Relaxed structures: I41/a SrWO4(001) on I41/amd In2S3(001)

2 cells of SrWO4(001) on 1 of In2S3(001), with [110] along [010]; the film is strained by +0.0% and +0.0% in the plane and −0.3% along its normal. The learned potential PET-MAD placed the film on the substrate, for up to three pairs of terminations. DFT then relaxed up to 6 Å on each side of the interface, with the rest of the substrate held and the rest of the film rigid, and the same atoms of each slab alone.

The interface (24 In, 56 O, 36 S, 14 Sr and 14 W atoms), relaxed in r2SCAN+rVV10:
144
Lattice="7.6427 0 0 0 7.6427 0 0 0 57.6" pbc="T T F"
S 2.119 3.824 6.998
S 5.523 3.818 7.001
S 5.576 0 7.438
S 2.061 7.64 7.437
In 3.817 1.911 7.564
In 3.82 5.731 7.561
In -0.001 3.821 8.33
In 1.831 0 9.975
In 5.814 0.002 9.975
S 0.002 1.899 9.982
S 7.642 5.744 9.98
S 3.823 1.803 10.087
S 3.821 5.841 10.087
In 3.821 3.821 11.466
S 1.841 0 12.535
S 5.802 0 12.535
In 0 1.763 12.668
In 0 5.88 12.668
S 1.741 3.821 12.811
S 5.902 3.821 12.811
S 0 2.08 15.288
S 0 5.562 15.288
In 2.058 3.821 15.431
In 5.584 3.821 15.431
S 3.821 1.98 15.564
S 3.821 5.662 15.564
In 0 0 16.632
S 1.961 0 18.14
S 5.682 0 18.14
In 3.821 1.911 18.11
S 1.961 3.821 18.081
S 5.682 3.821 18.081
In 3.821 5.732 18.11
In 0 3.821 19.588
S 3.821 1.841 20.657
S 3.821 5.802 20.657
In 2.058 0 20.79
In 5.584 0 20.79
S 0 1.741 20.933
S 0 5.902 20.933
S 1.741 0 23.41
S 5.902 0 23.41
In 0 2.058 23.553
In 0 5.584 23.553
S 1.841 3.821 23.686
S 5.802 3.821 23.686
In 3.821 0.001 24.748
S 0.05 1.929 26.227
S 3.777 2.006 26.189
In 5.79 3.741 26.232
In 1.855 3.903 26.232
S 3.868 5.639 26.189
S 7.595 5.716 26.227
In 0.001 0.001 27.857
In 3.68 1.975 28.774
S 5.629 3.728 28.776
S 2.017 3.918 28.776
In 3.966 5.671 28.774
S 5.524 0.126 29.143
S 2.123 7.521 29.142
O 3.464 2.155 31.024
O 4.185 5.495 31.024
O 0.574 1.765 31.056
O 7.076 5.886 31.055
Sr 5.846 1.885 31.879
Sr 1.804 5.771 31.88
W 1.996 1.94 32.052
W 5.654 5.714 32.051
O 2.205 0.403 32.958
O 1.677 3.451 32.977
O 5.973 4.206 32.979
O 5.445 7.253 32.955
O 4.124 2.344 33.842
O 3.528 5.313 33.842
O 7.337 1.474 33.899
O 0.314 6.183 33.899
W 3.827 3.829 34.809
W 0.006 0.008 34.877
Sr 3.827 0.007 34.883
Sr 0.006 3.829 34.887
O 2.398 3.506 35.828
O 5.258 4.153 35.826
O 1.453 0.338 35.868
O 6.203 7.321 35.87
O 4.295 1.612 36.818
O 7.183 2.226 36.819
O 0.473 5.433 36.818
O 3.361 6.047 36.819
Sr 1.917 1.917 37.826
W 5.738 1.917 37.822
W 1.917 5.739 37.822
Sr 5.738 5.738 37.826
O 6.043 0.477 38.831
O 5.428 3.359 38.827
O 2.221 4.298 38.831
O 1.606 7.18 38.827
O 3.516 1.449 39.776
O 0.311 2.389 39.772
O 7.338 5.27 39.776
O 4.132 6.21 39.772
Sr 0.007 0.008 40.777
W 3.827 0.008 40.781
W 0.006 3.829 40.781
Sr 3.828 3.829 40.777
O 5.272 0.315 41.783
O 6.206 3.524 41.787
O 1.451 4.137 41.783
O 2.384 7.345 41.787
O 0.473 1.612 42.722
O 3.361 2.226 42.723
O 4.295 5.433 42.722
O 7.183 6.047 42.723
W 1.917 1.917 43.726
Sr 5.738 1.917 43.73
Sr 1.917 5.738 43.73
W 5.738 5.739 43.726
O 2.221 0.477 44.735
O 1.606 3.359 44.731
O 6.043 4.298 44.735
O 5.428 7.18 44.731
O 7.306 1.452 45.713
O 4.168 2.382 45.712
O 3.484 5.273 45.713
O 0.347 6.204 45.712
W 0.005 0.007 46.701
Sr 3.828 0.007 46.703
Sr 0.006 3.828 46.703
W 3.827 3.828 46.701
O 1.471 0.328 47.672
O 2.362 3.505 47.672
O 5.292 4.149 47.672
O 6.183 7.327 47.672
O 4.208 1.611 48.667
O 7.266 2.22 48.665
O 0.387 5.432 48.667
O 3.445 6.041 48.665
Sr 1.915 1.912 49.629
W 5.738 1.912 49.584
W 1.917 5.733 49.584
Sr 5.736 5.733 49.629
O 5.978 0.476 50.581
O 5.507 3.346 50.584
O 2.157 4.297 50.581
O 1.685 7.168 50.584

The strained slab of I41/a SrWO4(001) alone (56 O, 14 Sr and 14 W atoms), relaxed in r2SCAN+rVV10:
84
Lattice="7.6427 0 0 0 7.6427 0 0 0 33.6" pbc="T T F"
O 0.494 1.689 7.007
O 3.34 2.155 7.007
O 4.315 5.51 7.007
O 7.161 5.976 7.007
W 1.917 1.921 8.021
Sr 5.738 1.921 7.957
Sr 1.917 5.742 7.957
W 5.738 5.743 8.021
O 2.214 0.388 8.938
O 1.621 3.454 8.939
O 6.035 4.21 8.938
O 5.442 7.276 8.939
O 7.336 1.479 9.899
O 4.142 2.363 9.899
O 3.515 5.3 9.899
O 0.32 6.185 9.899
W 0.008 0.011 10.876
Sr 3.83 0.01 10.889
Sr 0.009 3.832 10.889
W 3.83 3.832 10.876
O 1.453 0.344 11.87
O 2.387 3.499 11.873
O 5.274 4.166 11.87
O 6.209 7.321 11.873
O 4.298 1.614 12.841
O 7.186 2.229 12.841
O 0.477 5.436 12.841
O 3.365 6.05 12.841
Sr 1.921 1.919 13.849
W 5.742 1.92 13.845
W 1.921 5.741 13.845
Sr 5.742 5.741 13.849
O 5.432 3.362 14.85
O 1.61 7.183 14.85
O 6.047 0.479 14.854
O 2.225 4.301 14.854
O 3.52 1.452 15.798
O 0.315 2.391 15.794
O 7.342 5.273 15.798
O 4.136 6.213 15.794
Sr 0.011 0.011 16.799
W 3.831 0.01 16.803
W 0.009 3.832 16.803
Sr 3.832 3.832 16.799
O 5.276 0.318 17.806
O 6.21 3.526 17.809
O 1.454 4.139 17.806
O 2.388 7.348 17.809
O 0.477 1.614 18.745
O 3.365 2.229 18.745
O 4.298 5.436 18.745
O 7.186 6.05 18.745
W 1.921 1.92 19.749
W 5.742 5.741 19.749
Sr 5.742 1.919 19.753
Sr 1.921 5.741 19.753
O 2.225 0.479 20.758
O 1.61 3.362 20.753
O 6.047 4.301 20.758
O 5.432 7.183 20.753
O 7.309 1.454 21.736
O 4.172 2.385 21.734
O 3.488 5.276 21.736
O 0.35 6.207 21.734
W 0.009 0.009 22.724
Sr 3.832 0.009 22.726
Sr 0.01 3.831 22.726
W 3.83 3.83 22.724
O 1.475 0.331 23.694
O 2.366 3.508 23.695
O 5.296 4.152 23.694
O 6.187 7.329 23.695
O 4.212 1.613 24.69
O 7.27 2.223 24.687
O 0.39 5.435 24.69
O 3.449 6.044 24.687
W 5.742 1.915 25.606
W 1.92 5.736 25.606
Sr 1.919 1.915 25.652
Sr 5.74 5.736 25.652
O 5.982 0.478 26.603
O 5.511 3.349 26.607
O 2.16 4.3 26.603
O 1.689 7.17 26.607
